Relaxed structures: Mg(0001) on Ti-ended Ti3AlC2(0001) (312 MAX structure)

The metal film is strained to fit the substrate, and the learned potential PET-MAD placed it. DFT then relaxed the substrate's upper half and the film's two nearest planes, with the rest of the film rigid.

The interface (14 Al, 28 C, 28 Mg and 42 Ti atoms), relaxed in r2SCAN+rVV10:
112
Lattice="-1.532 7.9603 0 -7.6598 2.6534 0 0 0 37.7884" pbc="T T F"
Al 0 0 5.5
Al -4.596 2.653 5.5
Al -1.532 2.653 5.5
Al -6.128 5.307 5.5
Al -3.064 5.307 5.5
Al -7.66 7.96 5.5
Al -4.596 7.96 5.5
Ti -1.532 0.884 7.735
Ti -6.128 3.538 7.735
Ti -3.064 3.538 7.735
Ti -7.66 6.191 7.735
Ti -4.596 6.191 7.735
Ti -1.532 6.191 7.735
Ti -6.128 8.845 7.735
C -3.064 1.769 8.824
C -7.66 4.423 8.824
C -4.596 4.423 8.824
C -1.532 4.423 8.824
C -6.128 7.076 8.824
C -3.064 7.076 8.824
C -7.66 9.729 8.824
Ti 0 0 10.104
Ti -4.596 2.653 10.104
Ti -1.532 2.653 10.104
Ti -6.128 5.307 10.104
Ti -3.064 5.307 10.104
Ti -7.66 7.96 10.104
Ti -4.596 7.96 10.104
C -1.532 0.884 11.401
C -6.128 3.538 11.401
C -3.064 3.538 11.401
C -7.66 6.191 11.401
C -4.596 6.191 11.401
C -1.532 6.191 11.401
C -6.128 8.845 11.401
Ti -3.064 1.769 12.473
Ti -7.66 4.423 12.473
Ti -4.596 4.423 12.473
Ti -1.532 4.423 12.473
Ti -6.128 7.076 12.473
Ti -3.064 7.076 12.473
Ti -7.66 9.729 12.473
Al -0.001 0 14.764
Al -4.597 2.653 14.764
Al -1.533 2.654 14.764
Al -6.129 5.306 14.764
Al -3.065 5.307 14.764
Al -7.662 7.96 14.764
Al -4.597 7.96 14.764
Ti -3.066 1.767 17.052
Ti -7.663 4.421 17.052
Ti -4.599 4.42 17.052
Ti -1.533 4.422 17.052
Ti -6.129 7.074 17.052
Ti -3.066 7.073 17.052
Ti -7.664 9.729 17.052
C -1.534 0.883 18.127
C -6.132 3.537 18.128
C -3.067 3.537 18.126
C -7.661 6.19 18.127
C -4.599 6.188 18.128
C -1.535 6.19 18.131
C -6.131 8.842 18.125
Ti -4.601 2.651 19.406
Ti -1.535 2.653 19.407
Ti -6.132 5.303 19.409
Ti -3.063 5.3 19.404
Ti -7.661 7.964 19.404
Ti -4.598 7.955 19.407
Ti -1.543 7.957 19.405
C -3.067 1.768 20.704
C -7.673 4.43 20.723
C -4.606 4.404 20.719
C -1.532 4.423 20.717
C -6.117 7.073 20.722
C -3.069 7.071 20.719
C -7.664 9.727 20.715
Ti -1.553 0.89 21.764
Ti -6.17 3.522 21.755
Ti -3.065 3.527 21.762
Ti -7.65 6.225 21.753
Ti -4.575 6.152 21.757
Ti -1.533 6.193 21.77
Ti -6.114 8.848 21.761
Mg -3.058 1.853 24.335
Mg -2.623 4.958 24.37
Mg -2.082 7.872 24.381
Mg -7.502 8.634 24.378
Mg -5.322 3.811 24.478
Mg -7.914 5.511 24.512
Mg -5.102 6.907 24.477
Mg -4.8 2.075 27.034
Mg -1.993 3.255 27.042
Mg -1.521 6.272 27.044
Mg -3.899 8.198 27.036
Mg -7.188 3.983 27.078
Mg -4.361 5.172 27.069
Mg -6.793 7.028 27.07
Mg -3.046 1.852 29.671
Mg -5.453 3.748 29.671
Mg -2.608 4.885 29.671
Mg -7.86 5.643 29.671
Mg -5.015 6.78 29.671
Mg -2.17 7.917 29.671
Mg -7.423 8.675 29.671
Mg -4.797 2.105 32.234
Mg -1.951 3.242 32.234
Mg -7.204 4 32.234
Mg -4.359 5.137 32.234
Mg -1.514 6.275 32.234
Mg -6.766 7.033 32.234
Mg -3.921 8.17 32.234

The substrate's slab alone (14 Al, 28 C and 42 Ti atoms), relaxed in r2SCAN+rVV10:
84
Lattice="-1.532 7.9603 0 -7.6598 2.6534 0 0 0 37.7884" pbc="T T F"
Al 0 0 5.5
Al -4.596 2.653 5.5
Al -1.532 2.653 5.5
Al -6.128 5.307 5.5
Al -3.064 5.307 5.5
Al -7.66 7.96 5.5
Al -4.596 7.96 5.5
Ti -1.532 0.884 7.735
Ti -6.128 3.538 7.735
Ti -3.064 3.538 7.735
Ti -7.66 6.191 7.735
Ti -4.596 6.191 7.735
Ti -1.532 6.191 7.735
Ti -6.128 8.845 7.735
C -3.064 1.769 8.824
C -7.66 4.423 8.824
C -4.596 4.423 8.824
C -1.532 4.423 8.824
C -6.128 7.076 8.824
C -3.064 7.076 8.824
C -7.66 9.729 8.824
Ti 0 0 10.104
Ti -4.596 2.653 10.104
Ti -1.532 2.653 10.104
Ti -6.128 5.307 10.104
Ti -3.064 5.307 10.104
Ti -7.66 7.96 10.104
Ti -4.596 7.96 10.104
C -1.532 0.884 11.401
C -6.128 3.538 11.401
C -3.064 3.538 11.401
C -7.66 6.191 11.401
C -4.596 6.191 11.401
C -1.532 6.191 11.401
C -6.128 8.845 11.401
Ti -3.064 1.769 12.473
Ti -7.66 4.423 12.473
Ti -4.596 4.423 12.473
Ti -1.532 4.423 12.473
Ti -6.128 7.076 12.473
Ti -3.064 7.076 12.473
Ti -7.66 9.729 12.473
Al 0 0 14.757
Al -4.596 2.653 14.757
Al -1.532 2.653 14.757
Al -6.128 5.307 14.757
Al -3.064 5.307 14.757
Al -7.66 7.96 14.757
Al -4.596 7.96 14.757
Ti -3.064 1.769 17.043
Ti -7.66 4.423 17.043
Ti -4.596 4.423 17.043
Ti -1.532 4.423 17.043
Ti -6.128 7.076 17.043
Ti -3.064 7.076 17.043
Ti -7.66 9.73 17.043
C -1.532 0.885 18.118
C -6.128 3.538 18.118
C -3.064 3.538 18.118
C -7.66 6.192 18.118
C -4.596 6.192 18.118
C -1.532 6.192 18.118
C -6.128 8.845 18.118
Ti 0 0 19.396
Ti -4.596 2.654 19.396
Ti -1.532 2.654 19.396
Ti -6.128 5.307 19.396
Ti -3.064 5.307 19.396
Ti -7.66 7.961 19.396
Ti -4.596 7.961 19.396
C -3.064 1.769 20.725
C -7.659 4.423 20.725
C -4.596 4.423 20.725
C -1.532 4.423 20.725
C -6.128 7.076 20.725
C -3.064 7.076 20.725
C -7.659 9.729 20.725
Ti -1.532 0.884 21.748
Ti -6.128 3.538 21.748
Ti -3.064 3.538 21.748
Ti -7.66 6.191 21.748
Ti -4.596 6.191 21.748
Ti -1.532 6.191 21.748
Ti -6.128 8.845 21.748

The strained film alone (28 Mg atoms), relaxed in r2SCAN+rVV10:
28
Lattice="-1.532 7.9603 0 -7.6598 2.6534 0 0 0 37.7884" pbc="T T F"
Mg -3.04 1.866 23.784
Mg -5.448 3.761 23.784
Mg -2.602 4.898 23.784
Mg -7.855 5.657 23.784
Mg -5.01 6.794 23.784
Mg -2.165 7.931 23.784
Mg -7.417 8.689 23.784
Mg -4.791 2.117 26.45
Mg -1.946 3.254 26.45
Mg -7.198 4.012 26.45
Mg -4.353 5.149 26.45
Mg -1.508 6.287 26.45
Mg -6.761 7.045 26.45
Mg -3.916 8.182 26.45
Mg -3.04 1.865 29.102
Mg -5.448 3.76 29.102
Mg -2.603 4.897 29.102
Mg -7.855 5.655 29.102
Mg -5.01 6.793 29.102
Mg -2.165 7.93 29.102
Mg -7.417 8.688 29.102
Mg -4.791 2.118 31.664
Mg -1.946 3.255 31.664
Mg -7.199 4.013 31.664
Mg -4.353 5.15 31.664
Mg -1.508 6.287 31.664
Mg -6.761 7.045 31.664
Mg -3.916 8.182 31.664
